Relaxed surfaces of Ba16ReW7O39N (Cm)

Miller indices refer to the conventional cell with roughly a = 14.9 Å, b = 11.5 Å, c = 11.5 Å, beta = 90.0°. A slab's termination, or an adsorbate's site, needn't be the most stable one. Unless it was free, the lattice is the bulk crystal's, which may come from another functional.

A (001) slab (16 Ba, 1 N, 39 O, 1 Re and 7 W atoms), relaxed in r2SCAN with the first 28 atoms held:
64
Lattice="9.3778 0 0 -2.3655 9.0746 0 0 0 26.5488" pbc="T T F"
W 2.708 1.555 11.137
W 6.191 6.062 11.137
Ba -0.197 3.847 11.27
Ba 3.24 8.294 11.27
O 7.667 1.322 11.357
O 1.772 5.877 11.432
O 4.394 1.966 11.735
O 6.218 4.326 11.735
O -1.491 6.508 11.724
O 0.339 8.876 11.724
O 1.786 2.202 12.632
O 5.332 6.791 12.632
Ba 3.497 4.545 12.8
Ba -2.328 9.046 12.788
Ba 6.479 2.24 13.601
Ba 0.627 6.762 13.606
O -1.086 4.492 13.918
O 2.391 8.992 13.918
O -0.187 2.016 14.85
O 1.455 4.229 14.867
O 3.287 6.599 14.867
O 5.015 8.747 14.85
O 4.763 3.566 15.048
Ba 2.732 1.527 15.094
Ba 6.224 6.045 15.094
O -1.145 8.131 15.08
W -0.232 3.742 15.387
W 3.333 8.356 15.387
Ba 1.43 2.521 8.024
Ba 4.933 7.055 8.024
N 3.437 4.59 8.1
O 9.283 0.073 8.166
O 6.619 0.427 8.985
O 8.269 2.562 8.985
O 0.745 4.92 9.002
O 2.44 7.113 9.002
O 3.211 1.13 9.367
Ba 5.434 3.048 9.406
O 6.729 5.683 9.367
W 2.5 5.314 9.453
Ba -0.36 7.525 9.462
W 8.304 0.829 9.566
O 0.774 1.24 10.412
O 6.008 8.013 10.412
O 2.525 3.463 10.453
O 4.299 5.758 10.453
O 5.443 1.209 16.125
O 7.216 3.503 16.125
O -0.462 5.842 16.152
O 1.243 8.048 16.152
W 5.31 3.144 16.849
Re -0.551 7.673 16.826
Ba 8.273 0.854 17.117
Ba 2.445 5.357 17.064
O 0.216 3.505 17.225
O 3.675 7.982 17.225
O 1.725 0.318 17.417
O 3.619 2.738 17.425
O 5.276 4.882 17.425
O 7.139 7.325 17.417
O 6.247 2.42 18.339
O 0.304 7.012 18.345
Ba 4.281 0.337 18.405
Ba 7.766 4.847 18.405

A (010) slab (32 Ba, 2 N, 78 O, 2 Re and 14 W atoms), relaxed in r2SCAN with the first 84 atoms held:
128
Lattice="11.5638 0 0 -0.1122 14.8405 0 0 0 30.0544" pbc="T T F"
Ba 2.446 0.094 12.16
O 4.683 1.711 12.16
W 6.497 2.382 12.16
Ba 10.62 2.431 12.16
O 7.984 3.502 12.16
Ba 3.219 3.869 12.16
O 0.963 5.353 12.16
Ba 6.779 6.094 12.16
W 10.74 6.12 12.16
O 9.255 7.26 12.16
Ba 2.378 7.573 12.16
O 4.659 9.086 12.16
Re 6.41 9.834 12.16
Ba 10.615 9.893 12.16
O 7.95 10.824 12.16
Ba 3.168 11.314 12.16
O 0.983 12.745 12.16
Ba 6.672 13.553 12.16
W 10.577 13.562 12.16
N 9.214 14.718 12.16
O 7.022 1.321 13.548
O 10.151 5.042 13.53
O 6.956 8.72 13.492
O 5.73 11.075 13.532
O 5.745 3.745 13.602
O 4.451 6.161 13.641
O -0.056 7.411 13.589
O 10.093 12.433 13.559
O -0.062 14.823 13.634
O 1.364 2.373 13.651
O 1.297 9.779 13.656
O 4.412 13.528 13.658
W 0.774 1.286 15.008
Ba 4.731 1.352 15.015
O 10.546 2.061 15.028
Ba 8.269 3.539 15.018
W 4.996 5.074 14.979
Ba 9.056 7.264 15.044
O 2.222 7.591 14.994
W 0.718 8.706 15.046
Ba 4.675 8.772 15.039
O 10.49 9.481 15.026
Ba 8.213 10.96 15.037
O 3.48 11.349 15.004
Ba 0.823 12.427 14.97
O 6.757 13.137 14.997
Ba 9 14.684 15.01
O 2.278 0.171 15.06
O 3.536 3.929 15.051
Ba 0.879 5.006 15.084
O 6.813 5.717 15.057
W 4.94 12.494 15.076
O 1.354 2.359 16.398
O 4.468 6.107 16.397
O -0.006 7.403 16.42
O 1.308 9.793 16.403
O 4.395 13.581 16.414
O 5.786 3.655 16.522
O 10.149 5.012 16.495
O 6.966 8.742 16.506
O 5.689 11.165 16.452
O 10.095 12.462 16.524
O -0.112 14.831 16.466
O 7.012 1.3 16.563
Ba 2.434 0.153 17.894
O 4.715 1.666 17.894
Re 6.466 2.414 17.894
Ba 10.671 2.472 17.894
O 8.006 3.404 17.894
Ba 3.224 3.894 17.894
O 1.039 5.325 17.894
Ba 6.728 6.133 17.894
W 10.633 6.142 17.894
N 9.27 7.298 17.894
Ba 2.39 7.514 17.894
O 4.627 9.131 17.894
W 6.441 9.802 17.894
Ba 10.564 9.851 17.894
O 7.928 10.922 17.894
Ba 3.163 11.289 17.894
O 0.907 12.773 17.894
Ba 6.723 13.514 17.894
W 10.684 13.54 17.894
O 9.199 14.681 17.894
O 3.876 5.847 7.851
O 1.972 9.91 8.039
O 6.217 4.487 8.2
O 0.075 7.653 8.179
Ba 1.161 5.594 8.983
W 4.735 4.995 9.124
W 1.012 8.994 9.18
Ba 9.395 7.905 9.422
Ba 4.492 8.898 9.374
Ba 7.956 3.394 9.484
O 10.923 9.778 9.528
O 3.303 3.946 9.616
O 2.342 7.601 9.552
O 4.983 6.399 10.251
O 10.18 4.975 10.741
O 10.277 12.654 10.694
O 7.03 1.37 10.765
O 5.817 3.885 10.811
O 6.904 8.716 10.793
O 1.718 9.717 10.795
O 11.482 7.406 10.896
O 5.594 11.1 10.952
O 5.65 3.68 19.103
O 5.761 11.305 19.243
O 11.426 14.826 19.159
O 6.96 1.296 19.261
O 1.774 2.297 19.26
O 6.974 8.79 19.289
O 10.124 12.395 19.313
O 10.333 5.233 19.36
O 4.927 13.82 19.803
O 3.247 11.366 20.438
O 2.398 0.181 20.502
O 10.979 2.358 20.527
Ba 9.451 0.484 20.633
Ba 7.9 10.814 20.57
Ba 4.549 1.478 20.681
W 1.068 1.574 20.875
W 4.679 12.415 20.931
Ba 1.105 13.014 21.072
O 0.131 0.233 21.875
O 6.161 11.907 21.855
O 2.028 2.49 22.016
O 3.82 13.267 22.203

A (001) slab (16 Ba, 1 N, 39 O, 1 Re and 7 W atoms), relaxed in r2SCAN with the first 28 atoms held:
64
Lattice="9.3778 0 0 -2.3655 9.0746 0 0 0 26.562" pbc="T T F"
Re -0.494 7.629 11.135
W 5.352 3.111 11.166
Ba 2.447 5.356 11.426
Ba 8.287 0.843 11.476
O 0.383 3.366 11.507
O 3.852 7.855 11.507
O 1.801 0.291 11.673
O 3.661 2.663 11.683
O 5.359 4.86 11.683
O 7.185 7.259 11.673
O 6.229 2.433 12.662
O 0.28 7.03 12.683
Ba 4.51 0.15 12.947
Ba 8.004 4.673 12.947
Ba 1.585 2.42 13.762
Ba 5.07 6.93 13.762
O 9.196 0.141 13.961
N 3.353 4.655 13.976
O 6.597 0.417 14.84
O 8.273 2.586 14.84
O 0.684 4.95 14.838
O 2.395 7.164 14.838
O 3.32 1.056 15.213
O 6.828 5.596 15.213
Ba 5.366 3.1 15.289
W 2.431 5.368 15.33
Ba -0.473 7.612 15.341
W 8.285 0.845 15.437
Ba 6.719 2.055 8.147
O -1.095 4.523 8.248
Ba 0.88 6.567 8.151
O 2.36 8.993 8.248
O -0.114 2.012 9.115
O 1.506 4.172 9.138
O 3.355 6.565 9.138
O 5.037 8.678 9.115
O 4.927 3.439 9.326
Ba 2.742 1.546 9.449
Ba 6.208 6.031 9.449
O -0.966 7.993 9.362
W -0.182 3.728 9.705
W 3.359 8.31 9.705
O 5.589 1.129 10.428
O 7.33 3.381 10.428
O -0.304 5.748 10.477
O 1.374 7.919 10.477
O 0.821 1.155 16.163
O 2.537 3.421 16.212
O 4.342 5.756 16.212
O 6.102 7.988 16.163
W 2.684 1.565 17.013
W 6.175 6.083 17.013
Ba -0.236 3.91 17.135
Ba 3.169 8.317 17.135
O 7.771 1.242 17.205
O 1.901 5.778 17.249
O 4.36 1.973 17.589
O 6.203 4.358 17.589
O -1.504 6.501 17.573
O 0.342 8.89 17.573
O 1.691 2.254 18.451
Ba 3.611 4.457 18.505
O 5.258 6.87 18.451
Ba -2.193 8.941 18.514

A (20-1) slab (32 Ba, 2 N, 78 O, 2 Re and 14 W atoms), relaxed in r2SCAN with the first 53 atoms held:
128
Lattice="11.4683 0 0 5.7341 13.6927 0 0 0 27.5399" pbc="T T F"
O 5.734 1.994 11.694
N 11.468 2.027 11.717
O 8.571 12.798 11.72
O 14.365 12.798 11.72
Ba 2.85 1.829 11.804
Ba 8.618 1.829 11.804
O 4.238 6.39 11.856
O 7.23 6.39 11.856
O 9.977 6.406 11.862
O 12.96 6.406 11.862
O 8.578 9.075 11.993
O 14.359 9.075 11.993
Ba 5.734 8.794 12.133
Ba 11.468 8.776 12.114
Ba 5.734 12.952 12.115
Ba 11.468 12.974 12.055
W 8.65 10.922 12.164
W 14.287 10.922 12.164
O 2.868 4.236 12.891
O 8.6 4.236 12.891
Ba 11.468 4.498 13.162
Ba 5.734 4.563 13.169
O 7.232 11.038 13.319
O 15.705 11.038 13.319
O 9.988 11.053 13.373
O 12.949 11.053 13.373
O 1.388 0.873 14.179
O 4.403 0.853 14.167
O 7.066 0.853 14.167
O 10.08 0.873 14.179
Ba 8.544 7.426 14.338
Ba 14.392 7.426 14.338
O 5.734 7.733 14.519
O 11.468 7.684 14.584
Re 5.734 0.997 15.398
W 11.468 1.006 15.355
O 5.734 2.829 15.396
Ba 2.858 3.123 15.367
Ba 8.611 3.123 15.367
Ba 8.589 12.657 15.446
Ba 14.347 12.657 15.446
O 11.468 2.863 15.49
O 4.335 5.501 15.587
O 7.133 5.501 15.587
O 10.098 5.519 15.61
O 12.839 5.519 15.61
Ba 5.734 10.055 15.627
Ba 11.468 10.076 15.683
O 11.468 12.813 15.719
O 8.634 9.955 15.783
O 14.302 9.955 15.783
O 5.734 12.811 15.774
W 11.468 6.598 16.197
O 7.082 10.608 7.957
O 10.051 10.626 7.951
O 12.885 10.626 7.951
O 15.855 10.608 7.957
Ba 2.786 3.508 8.303
Ba 8.682 3.508 8.303
O 5.734 3.7 8.391
O 11.468 3.739 8.385
W 11.468 10.716 9.043
Ba 8.634 12.747 9.035
Ba 14.302 12.747 9.035
Re 5.734 10.723 9.101
Ba 8.605 8.829 9.331
Ba 14.332 8.829 9.331
O 5.734 12.511 9.291
O 11.468 12.531 9.344
O 1.464 1.503 9.368
O 4.316 1.53 9.371
O 7.152 1.53 9.371
O 10.004 1.503 9.368
O 5.734 8.795 9.444
O 2.887 6.021 9.465
Ba 5.734 6.045 9.521
O 8.581 6.021 9.465
Ba 11.468 6.026 9.484
O 11.468 8.787 9.496
W 5.734 2.53 9.882
W 11.468 2.443 9.958
O 4.27 3.992 10.594
O 7.199 3.992 10.594
O 9.959 4.017 10.577
O 12.978 4.017 10.577
O 7.14 10.759 10.585
O 15.796 10.759 10.585
O 10.004 10.782 10.662
O 12.933 10.782 10.662
W 2.854 5.306 11.28
W 8.615 5.306 11.28
W 5.734 6.524 16.274
O 4.383 1.139 16.793
O 7.085 1.139 16.793
O 4.297 7.97 16.847
O 7.171 7.97 16.847
O 1.415 1.163 16.888
O 10.053 1.163 16.888
O 10.08 7.92 16.887
O 12.857 7.92 16.887
W 8.582 9.393 17.58
W 14.355 9.393 17.58
O 2.882 3.131 18
O 8.586 3.131 18
Ba 2.876 5.851 17.959
N 5.734 5.938 18.009
Ba 8.592 5.851 17.959
O 11.468 5.911 18.014
O 7.18 10.402 18.106
O 10.025 10.368 18.109
O 12.912 10.368 18.109
O 15.757 10.402 18.106
O 8.631 13.093 18.145
O 14.306 13.093 18.145
Ba 5.734 3.087 18.221
Ba 11.468 3.089 18.185
W 2.825 1.205 18.47
W 8.644 1.205 18.47
Ba 5.734 12.869 18.46
Ba 11.468 12.894 18.502
O 8.605 8.222 19.088
O 14.332 8.222 19.088
Ba 5.734 8.391 19.162
Ba 11.468 8.398 19.157
O 4.281 1.3 19.518
O 7.187 1.3 19.518
O 1.463 1.285 19.609
O 10.005 1.285 19.609

A (100) slab (32 Ba, 2 N, 78 O, 2 Re and 14 W atoms), relaxed in r2SCAN with the first 64 atoms held:
128
Lattice="11.4683 0 0 0 11.5638 0 0 0 31.8128" pbc="T T F"
O 2.837 6.813 12.317
O 8.631 6.813 12.317
O 1.498 4.468 12.707
O 9.971 4.468 12.707
Ba 0 6.728 12.733
Ba 5.734 6.779 12.694
W 0 10.633 12.742
W 5.734 10.74 12.72
O 4.254 4.451 12.761
O 7.215 4.451 12.761
Ba 2.85 9.056 13.863
Ba 8.618 9.056 13.863
N 0 9.27 13.897
O 5.734 9.255 13.86
O 4.306 11.508 14.011
O 7.163 11.508 14.011
O 1.474 11.558 14.002
O 9.994 11.558 14.002
Ba 0 2.39 14.114
O 2.9 2.222 14.191
O 8.568 2.222 14.191
Ba 5.734 2.378 14.173
W 2.848 0.718 15.306
W 8.62 0.718 15.306
O 1.388 6.966 15.341
O 4.403 6.956 15.32
O 7.066 6.956 15.32
O 10.08 6.966 15.341
Ba 2.855 4.675 15.372
Ba 8.613 4.675 15.372
O 0 4.627 15.731
O 5.734 4.659 15.686
O 2.868 10.49 16.081
O 8.6 10.49 16.081
O 1.491 1.308 16.393
O 4.238 1.297 16.379
O 7.23 1.297 16.379
O 9.977 1.308 16.393
W 0 6.441 16.402
Re 5.734 6.41 16.434
Ba 0 10.564 16.451
Ba 5.734 10.615 16.492
O 5.734 7.95 17.424
O 0 7.928 17.522
Ba 2.858 8.213 17.559
Ba 8.611 8.213 17.559
O 4.362 5.73 17.675
O 7.106 5.73 17.675
O 1.442 5.689 17.765
O 10.026 5.689 17.765
Ba 0 3.163 17.889
Ba 5.734 3.168 17.914
O 2.891 3.48 17.949
O 8.578 3.48 17.949
Ba 2.924 0.823 19.027
Ba 8.544 0.823 19.027
O 4.335 10.093 19.032
O 7.133 10.093 19.032
W 2.819 4.94 19.094
W 8.65 4.94 19.094
O 1.37 10.095 19.062
O 10.098 10.095 19.062
O 5.734 0.983 19.345
O 0 0.907 19.373
O 1.36 7.128 8.01
O 4.304 7.117 8.007
O 7.164 7.117 8.007
O 10.109 7.128 8.01
Ba 2.902 4.91 8.179
Ba 8.566 4.91 8.179
O 5.734 4.744 8.348
O 0 4.805 8.299
W 5.734 6.575 8.945
Re 0 6.55 8.971
Ba 2.915 8.378 10.13
Ba 8.553 8.378 10.13
O 0 7.832 10.223
O 5.734 7.875 10.243
O 1.461 5.692 10.263
O 4.251 5.691 10.336
O 7.218 5.691 10.336
O 10.007 5.692 10.263
O 2.88 3.426 10.528
O 8.588 3.426 10.528
Ba 0 3.398 10.595
Ba 5.734 3.397 10.593
W 2.899 5.018 11.662
W 8.569 5.018 11.662
O 1.436 10.164 11.659
O 4.338 10.162 11.681
O 7.131 10.162 11.681
O 10.033 10.164 11.659
Ba 2.81 0.889 11.833
Ba 8.658 0.889 11.833
O 5.734 0.998 11.935
O 0 1.12 11.891
O 2.889 6.782 19.731
O 8.579 6.782 19.731
Ba 5.734 6.697 19.941
Ba 0 6.756 19.924
O 1.451 4.412 20.131
O 4.273 4.439 20.061
O 7.195 4.439 20.061
O 10.017 4.412 20.131
W 5.734 10.554 20.216
W 0 10.716 20.161
O 0 9.066 21.263
N 5.734 9.076 21.296
Ba 2.861 9.152 21.272
Ba 8.607 9.152 21.272
O 2.8 2.016 21.42
O 8.668 2.016 21.42
O 1.356 11.373 21.437
O 4.337 11.434 21.415
O 7.131 11.434 21.415
O 10.112 11.373 21.437
Ba 5.734 2.415 21.571
Ba 0 2.465 21.682
W 2.876 0.774 22.78
W 8.592 0.774 22.78
O 2.868 10.541 23.455
O 8.6 10.541 23.455
O 1.445 1.339 23.709
O 10.023 1.339 23.709
O 4.283 1.382 23.696
O 7.185 1.382 23.696
Ba 0 10.715 23.675
Ba 5.734 10.721 23.663
